Relaxed point defects in TaHf5Pd8 (P4/mmm)

Each is one defect in a periodic cell, named by the atoms that it adds and removes. Nearby atoms may have rearranged, and its site needn't be the most stable one. Unless it was free, the lattice is the bulk crystal's, which may come from another functional.

One interstitial C atom (CHf10Pd16Ta2), relaxed in r2SCAN with the lattice free:
29
Lattice="3.3574 -3.3574 0 3.3574 3.3574 0 0 -0.0001 21.6728" pbc="T T T"
Ta 3.358 -0.031 -0.001
C 1.679 1.647 -0.001
Ta 3.358 3.326 -0.001
Hf 5.037 1.647 1.904
Hf 1.679 1.647 2.135
Pd 3.358 -0.031 3.352
Pd 3.358 3.326 3.352
Pd 1.679 1.647 5.01
Pd 5.037 1.647 4.971
Hf 3.358 -0.031 6.409
Hf 3.358 3.326 6.409
Pd 1.679 1.647 7.838
Pd 5.037 1.647 7.824
Pd 3.358 -0.031 9.413
Pd 3.358 3.326 9.413
Hf 1.679 1.647 10.836
Hf 5.037 1.647 10.836
Pd 3.358 -0.031 12.258
Pd 3.358 3.326 12.258
Pd 1.679 1.647 13.834
Pd 5.037 1.647 13.848
Hf 3.358 -0.031 15.262
Hf 3.358 3.326 15.262
Pd 1.679 1.647 16.662
Pd 5.037 1.647 16.7
Pd 3.358 -0.031 18.32
Pd 3.358 3.326 18.32
Hf 1.679 1.647 19.536
Hf 5.037 1.647 19.768
